Relaxed point defects in ScSnS2Br (Pnma)

Each is one defect in a periodic cell, named by the atoms that it adds and removes. Nearby atoms may have rearranged, and its site needn't be the most stable one. Unless it was free, the lattice is the bulk crystal's, which may come from another functional.

Sn in place of one Br atom (Br11S24Sc12Sn13, charge -1), relaxed in r2SCAN+rVV10:
60
Lattice="8.9779 -3.8461 0 0 11.5383 0 0 3.8461 14.19" pbc="T T T"
S 6.036 8.645 0.039
S 3.092 -0.923 0.165
S 5.978 1.032 0.155
Sc 1.365 1.015 0.588
Sc 1.341 4.942 0.678
Sc 1.262 8.748 0.745
S 8.846 2.926 1.514
S 8.864 6.874 1.469
S 8.927 -0.907 1.555
Sn 5.05 6.792 1.72
Sn 4.626 2.758 1.897
Sn 4.464 -1.021 2.796
Br 2.662 4.95 3.008
Br 2.443 8.574 3.178
Sn 2.745 1.197 3.627
Br 6.801 0.922 3.917
Br 7.178 4.752 4.03
Sn 0.355 2.997 4.172
Br 7.352 8.62 4.168
Sn 0.565 10.705 5.174
Sn 0.334 6.636 5.294
S 4.159 2.593 5.454
S 4.386 6.711 5.605
S 4.366 10.38 5.671
Sc 5.779 4.763 6.239
Sc 5.802 0.782 6.42
Sc 5.851 8.536 6.526
S 1.495 4.812 7.01
S 1.486 8.507 6.985
S 7.415 2.792 7.085
S 1.456 12.328 7.054
S 7.556 -1.007 7.196
S 7.534 6.573 7.161
Sc 3.088 2.784 7.74
Sc 3.22 6.592 7.85
Sc 3.186 10.48 7.915
S 4.65 4.607 8.464
S 4.583 0.913 8.579
S 4.638 8.559 8.667
Sn 8.663 0.871 8.875
Sn 8.68 4.726 8.892
Sn 8.564 8.608 8.875
Br 1.679 2.82 10.032
Br 1.724 10.447 10.132
Br 1.905 6.683 10.159
Br 6.382 10.642 11.068
Br 6.288 2.925 11.249
Br 6.211 6.745 11.218
Sn 4.298 8.772 12.237
Sn 4.243 4.829 12.443
Sn 4.103 12.639 12.524
S 0.181 4.951 12.667
S 0.108 8.695 12.726
S 0.196 12.512 12.702
Sc 7.756 10.65 13.358
Sc 7.631 2.967 13.542
Sc 7.674 6.774 13.531
S 3.037 6.835 14.017
S 6.025 8.831 14.181
S 3.063 10.677 14.159

Sn in place of one Br atom (Br11S24Sc12Sn13, charge -3), relaxed in r2SCAN+rVV10:
60
Lattice="8.9779 -3.8461 0 0 11.5383 0 0 3.8461 14.19" pbc="T T T"
S 3.015 -1.027 0.001
S 5.963 4.926 0.001
S 5.927 0.969 0.217
Sc 1.254 0.952 0.547
Sc 1.235 4.808 0.715
Sc 1.184 8.677 0.683
S 8.717 6.735 1.363
S 8.819 -0.955 1.484
S 8.794 2.882 1.517
Sn 5.036 6.774 1.693
Sn 4.505 2.76 2.294
Sn 4.373 -0.989 2.522
Br 2.59 4.926 3.066
Br 2.415 8.512 3.125
Sn 2.398 0.971 3.157
Br 7.074 0.979 4.04
Br 7.245 4.788 4.111
Br 7.441 8.661 4.166
Sn 0.718 2.771 4.885
Sn 0.775 10.765 4.942
Sn 0.221 6.718 5.152
S 4.414 2.895 5.601
S 4.447 6.754 5.582
S 4.421 10.519 5.586
Sc 5.835 0.938 6.399
Sc 5.852 4.85 6.384
Sc 5.891 8.623 6.417
S 1.475 12.529 6.95
S 1.568 4.84 7.003
S 1.543 8.592 6.967
S 7.571 -0.942 7.187
S 7.536 2.864 7.177
S 7.587 6.715 7.204
Sc 3.246 2.921 7.791
Sc 3.246 6.719 7.793
Sc 3.231 10.534 7.792
S 4.611 0.949 8.559
S 4.689 4.807 8.582
S 4.675 8.656 8.578
Sn 8.556 8.675 8.816
Sn 8.774 0.923 8.901
Sn 8.747 4.838 8.868
Br 1.792 10.561 10.042
Br 1.814 2.882 10.073
Br 1.887 6.743 10.108
Br 6.302 10.57 11.011
Br 6.175 2.912 11.222
Br 6.181 6.741 11.24
Sn 4.126 8.677 12.402
Sn 4.095 12.54 12.402
Sn 4.211 4.817 12.519
S 0.055 4.897 12.554
S 0.073 8.675 12.706
S 0.12 12.42 12.652
Sc 7.687 10.591 13.27
Sc 7.599 2.908 13.532
Sc 7.594 6.704 13.549
S 3.022 6.796 14.149
S 5.971 12.412 14.15
S 3.011 10.606 14.173

Sn in place of one Br atom (Br11S24Sc12Sn13, charge +2, atomic moments summing to 0.6 μB), relaxed in r2SCAN+rVV10:
60
Lattice="8.9779 -3.8461 0 0 11.5383 0 0 3.8461 14.19" pbc="T T T"
S 6.046 0.964 0.042
S 6.008 4.783 0.104
S 5.999 8.668 0.117
Sc 1.311 0.96 0.553
Sc 1.339 4.794 0.739
Sc 1.344 8.66 0.737
S 8.927 -1.013 1.497
S 8.901 2.876 1.505
S 8.952 6.774 1.525
Sn 4.964 -0.91 1.772
Sn 4.983 2.819 1.778
Sn 4.811 6.729 1.901
Br 2.79 4.721 2.992
Br 2.804 8.724 2.983
Sn 3.136 0.984 3.979
Br 7.152 4.807 4.026
Br 7.113 8.687 4.036
Br 7.185 0.95 4.135
Sn 0.243 6.736 5.145
Sn 0.202 2.878 5.208
Sn 0.2 10.59 5.211
S 4.235 2.775 5.539
S 4.272 6.727 5.517
S 4.228 10.709 5.523
Sc 5.725 4.852 6.305
Sc 5.703 8.618 6.307
Sc 5.791 0.969 6.503
S 1.381 4.793 6.945
S 1.384 8.696 6.943
S 1.351 12.494 7.023
S 7.449 2.924 7.115
S 7.398 6.746 7.124
S 7.417 -0.997 7.166
Sc 3.129 6.733 7.732
Sc 3.086 2.872 7.848
Sc 3.081 10.602 7.853
S 4.557 4.787 8.498
S 4.55 8.684 8.502
S 4.545 0.972 8.633
Sn 8.624 4.808 8.93
Sn 8.675 0.983 8.967
Sn 8.547 8.654 8.97
Br 1.695 6.742 10.015
Br 1.654 2.885 10.073
Br 1.678 10.576 10.091
Br 6.297 2.879 11.195
Br 6.303 6.735 11.187
Br 6.245 10.57 11.25
Sn 4.253 4.814 12.281
Sn 4.209 8.658 12.364
Sn 4.223 12.505 12.357
S 0.151 4.786 12.629
S 0.241 8.641 12.692
S 0.213 12.529 12.706
Sc 7.812 6.732 13.441
Sc 7.775 2.899 13.453
Sc 7.734 10.544 13.518
S 3.106 2.941 14.13
S 3.087 10.569 14.113
S 3.115 6.668 14.151

Sn in place of one Br atom (Br11S24Sc12Sn13, charge -2, atomic moments summing to 0.6 μB), loosely relaxed in r2SCAN+rVV10:
60
Lattice="8.9779 -3.8461 0 0 11.5383 0 0 3.8461 14.19" pbc="T T T"
S 5.995 4.933 0.002
S 5.998 8.591 0.038
S 3.066 -0.999 0.064
S 5.938 1.004 0.195
Sc 1.335 0.965 0.606
Sc 1.303 4.886 0.69
Sc 1.232 8.696 0.706
S 8.8 6.786 1.424
S 8.826 2.897 1.519
S 8.885 -0.937 1.561
Sn 5.046 6.731 1.724
Sn 4.534 2.702 2.084
Sn 4.395 -1.057 2.624
Br 2.618 4.911 3.049
Br 2.45 8.507 3.144
Sn 2.508 0.957 3.377
Br 6.9 0.968 3.948
Br 7.258 4.783 4.124
Br 7.343 8.609 4.143
Sn 0.426 2.916 4.22
Sn 0.571 10.713 5.156
Sn 0.324 6.669 5.292
S 4.367 2.828 5.576
S 4.425 6.74 5.617
S 4.382 10.466 5.622
Sc 5.805 4.785 6.348
Sc 5.815 0.887 6.398
Sc 5.857 8.61 6.506
S 1.537 4.824 7.005
S 1.507 8.555 6.978
S 1.51 12.421 6.985
S 7.577 -0.968 7.149
S 7.503 2.816 7.171
S 7.574 6.67 7.188
Sc 3.193 2.866 7.756
Sc 3.24 6.654 7.841
Sc 3.21 10.542 7.857
S 4.615 0.939 8.575
S 4.677 4.735 8.576
S 4.637 8.622 8.644
Sn 8.622 8.659 8.815
Sn 8.704 0.865 8.861
Sn 8.734 4.772 8.917
Br 1.784 2.849 10.06
Br 1.866 6.729 10.141
Br 1.765 10.493 10.104
Br 6.334 10.601 11.047
Br 6.207 6.742 11.231
Br 6.223 2.907 11.264
Sn 4.233 8.723 12.289
Sn 4.213 4.823 12.481
Sn 4.121 12.562 12.451
S 0.118 4.937 12.66
S 0.077 8.656 12.736
S 0.151 12.453 12.68
Sc 7.727 10.615 13.323
Sc 7.63 6.728 13.549
Sc 7.592 2.927 13.564
S 3.019 6.811 14.081
S 3.047 10.614 14.169

Sn in place of one S atom (Br12S23Sc12Sn13, charge -2), relaxed in r2SCAN+rVV10:
60
Lattice="8.9779 -3.8461 0 0 11.5383 0 0 3.8461 14.19" pbc="T T T"
S 5.991 8.66 0.125
S 5.962 0.936 0.185
S 5.97 4.832 0.177
Sc 1.31 0.973 0.714
Sc 1.308 4.805 0.721
Sc 1.299 8.653 0.747
S 8.884 -0.961 1.534
S 8.878 6.74 1.529
S 8.879 2.87 1.555
Sn 4.843 -0.969 1.973
Sn 4.872 6.73 1.958
Sn 4.882 2.871 2.139
Br 2.753 0.943 3
Br 2.784 4.838 2.98
Br 2.718 8.637 3.019
Br 6.773 1.011 3.806
Br 6.78 4.753 3.825
Br 7.174 8.613 4.052
Sn 0.316 10.396 5.085
Sn 0.406 3.138 5.207
Sn 0.526 6.678 5.284
S 4.275 2.907 5.553
S 4.265 6.754 5.622
S 4.364 10.497 5.555
Sc 5.707 0.964 6.26
Sc 5.695 4.806 6.286
Sc 5.784 8.628 6.339
Sn 1.465 12.479 6.664
S 7.515 2.864 6.983
S 7.487 6.578 7.04
S 1.516 8.577 7.032
S 7.483 -0.823 7.07
S 1.507 4.898 7.104
Sc 3.275 10.53 7.818
Sc 3.254 2.895 7.851
Sc 3.277 6.748 7.926
S 4.699 0.962 8.561
S 4.738 4.809 8.586
S 4.766 8.642 8.609
Sn 8.597 4.822 8.811
Sn 8.532 0.967 8.86
Sn 8.585 8.652 8.865
Br 1.673 2.883 10.044
Br 1.707 10.559 10.028
Br 1.834 6.734 10.165
Br 6.275 2.888 11.251
Br 6.219 6.72 11.307
Br 6.263 10.593 11.254
Sn 4.175 4.833 12.449
Sn 4.226 12.507 12.388
Sn 4.172 8.652 12.451
S 0.149 4.813 12.721
S 0.132 8.675 12.731
S 0.139 12.486 12.743
Sc 7.711 2.891 13.523
Sc 7.713 10.573 13.516
Sc 7.694 6.732 13.562
S 3.054 6.736 14.134
S 3.06 10.592 14.149
S 3.051 2.868 14.159

Sn in place of one S atom (Br12S23Sc12Sn13, charge -1, atomic moments summing to 0.6 μB), relaxed in r2SCAN+rVV10:
60
Lattice="8.9779 -3.8461 0 0 11.5383 0 0 3.8461 14.19" pbc="T T T"
S 5.995 8.653 0.11
S 5.962 0.936 0.165
S 5.972 4.833 0.159
Sc 1.307 0.97 0.72
Sc 1.304 4.807 0.737
Sc 1.301 8.646 0.753
S 8.875 -0.965 1.536
S 8.874 6.734 1.531
S 8.87 2.871 1.559
Sn 4.863 -0.978 1.939
Sn 4.87 6.727 1.936
Sn 4.867 2.869 2.035
Br 2.776 0.945 2.987
Br 2.793 4.827 2.989
Br 2.724 8.636 3.023
Br 6.743 1.012 3.852
Br 6.784 4.727 3.866
Br 7.188 8.63 4.061
Sn 0.306 10.337 5.005
Sn 0.343 3.189 5.146
Sn 0.496 6.672 5.263
S 4.229 2.89 5.622
S 4.285 6.751 5.628
S 4.332 10.504 5.608
Sc 5.697 0.957 6.306
Sc 5.715 4.813 6.294
Sc 5.798 8.62 6.34
Sn 1.466 12.485 6.539
S 7.506 2.867 7.003
S 1.512 8.577 7.026
S 7.512 -0.864 7.107
S 1.504 4.895 7.102
S 7.539 6.643 7.068
Sc 3.251 2.958 7.902
Sc 3.265 6.746 7.915
Sc 3.273 10.473 7.863
S 4.629 0.957 8.578
S 4.743 4.825 8.603
S 4.766 8.63 8.623
Sn 8.604 4.811 8.826
Sn 8.555 1.005 8.882
Sn 8.656 8.682 8.939
Br 1.679 10.575 10.04
Br 1.66 2.884 10.073
Br 1.813 6.742 10.155
Br 6.273 2.884 11.239
Br 6.291 10.588 11.229
Br 6.245 6.725 11.29
Sn 4.171 4.823 12.436
Sn 4.176 8.656 12.436
Sn 4.221 12.508 12.386
S 0.162 4.812 12.718
S 0.145 8.674 12.733
S 0.15 12.485 12.736
Sc 7.72 2.888 13.506
Sc 7.723 10.575 13.504
Sc 7.705 6.73 13.552
S 3.055 2.865 14.144
S 3.047 6.735 14.116
S 3.059 10.587 14.148

Sn in place of one Sc atom (Br12S24Sc11Sn13, charge +1), loosely relaxed in r2SCAN+rVV10:
60
Lattice="8.9779 -3.8461 0 0 11.5383 0 0 3.8461 14.19" pbc="T T T"
S 5.96 0.958 0.093
S 5.934 4.795 0.117
S 5.94 8.68 0.103
Sn 1.224 0.961 0.682
Sc 1.313 4.844 0.692
Sc 1.306 8.62 0.706
S 8.859 -0.983 1.523
S 8.86 2.876 1.501
S 8.848 6.754 1.537
Sn 4.809 -0.97 1.894
Sn 4.805 2.88 1.893
Sn 4.778 6.741 1.913
Br 2.692 0.963 2.962
Br 2.758 4.806 2.964
Br 2.739 8.661 2.982
Br 7.222 0.957 4.092
Br 7.209 4.816 4.084
Br 7.213 8.658 4.109
Sn 0.316 2.884 5.247
Sn 0.325 6.736 5.239
Sn 0.32 10.574 5.263
S 4.341 2.878 5.58
S 4.344 6.731 5.588
S 4.34 10.58 5.586
Sc 5.765 0.961 6.368
Sc 5.762 4.809 6.363
Sc 5.758 8.656 6.373
S 1.463 4.812 6.994
S 1.457 8.652 7.01
S 1.454 12.5 7.007
S 7.524 -0.96 7.177
S 7.526 2.887 7.166
S 7.521 6.729 7.183
Sc 3.219 2.881 7.809
Sc 3.223 6.73 7.815
Sc 3.217 10.577 7.815
S 4.64 0.963 8.591
S 4.641 4.804 8.589
S 4.638 8.659 8.597
Sn 8.67 0.967 8.911
Sn 8.664 4.807 8.941
Sn 8.666 8.655 8.942
Br 1.765 2.885 10.074
Br 1.775 6.73 10.084
Br 1.763 10.579 10.086
Br 6.258 2.88 11.197
Br 6.24 6.731 11.214
Br 6.21 10.583 11.24
Sn 4.223 4.814 12.292
Sn 4.2 8.655 12.306
Sn 4.187 12.513 12.308
S 0.144 4.802 12.666
S 0.142 8.655 12.696
S 0.127 12.522 12.709
Sc 7.667 2.925 13.466
Sc 7.695 6.73 13.478
Sc 7.661 10.552 13.497
S 3.022 2.92 14.119
S 3.026 6.687 14.097
S 3.048 10.583 14.097

Sn in place of one Sc atom (Br12S24Sc11Sn13, charge -1), relaxed in r2SCAN+rVV10:
60
Lattice="8.9779 -3.8461 0 0 11.5383 0 0 3.8461 14.19" pbc="T T T"
S 5.857 0.986 0.078
Sc 1.224 4.827 0.714
Sc 1.246 8.636 0.696
Sn 1.14 0.973 0.841
S 8.651 6.589 1.441
S 8.626 -0.826 1.488
S 8.759 2.892 1.459
Sn 4.907 6.718 1.729
Sn 4.842 -1.003 1.8
Sn 4.844 2.936 1.82
Br 2.639 4.779 3
Br 2.68 8.68 2.974
Br 3.261 0.966 3.103
Br 7.231 0.972 4.162
Br 7.272 4.818 4.178
Br 7.249 8.649 4.153
Sn 0.333 2.885 5.297
Sn 0.319 6.724 5.26
Sn 0.33 10.588 5.282
S 4.378 2.911 5.649
S 4.367 6.726 5.605
S 4.389 10.55 5.644
Sc 5.778 0.966 6.421
Sc 5.786 4.822 6.426
Sc 5.788 8.634 6.418
S 1.455 4.804 7.037
S 1.453 8.657 7.024
S 1.467 12.509 7.045
S 7.542 -0.958 7.244
S 7.532 2.885 7.221
S 7.543 6.728 7.225
Sc 3.221 2.892 7.83
Sc 3.219 6.728 7.806
Sc 3.227 10.571 7.824
S 4.626 0.965 8.616
S 4.625 4.822 8.619
S 4.626 8.644 8.608
Sn 8.654 0.967 9.02
Sn 8.679 4.799 8.996
Sn 8.673 8.653 9.04
Br 1.754 2.883 10.098
Br 1.787 6.76 10.079
Br 1.754 10.551 10.067
Br 6.483 10.559 10.981
Br 6.119 2.915 11.217
Br 6.18 6.722 11.187
Sn 4.116 8.685 12.328
Sn 4.14 12.448 12.325
Sn 3.982 4.823 12.424
S 0.137 4.88 12.625
S 0.192 12.44 12.619
S 0.109 8.668 12.652
Sc 7.753 10.569 13.319
Sc 7.658 2.903 13.415
Sc 7.67 6.747 13.408
S 3.09 2.71 14.001
S 3.079 6.914 14.041
S 5.979 8.735 14.14
S 2.999 10.564 14.133
S 5.991 12.387 14.158
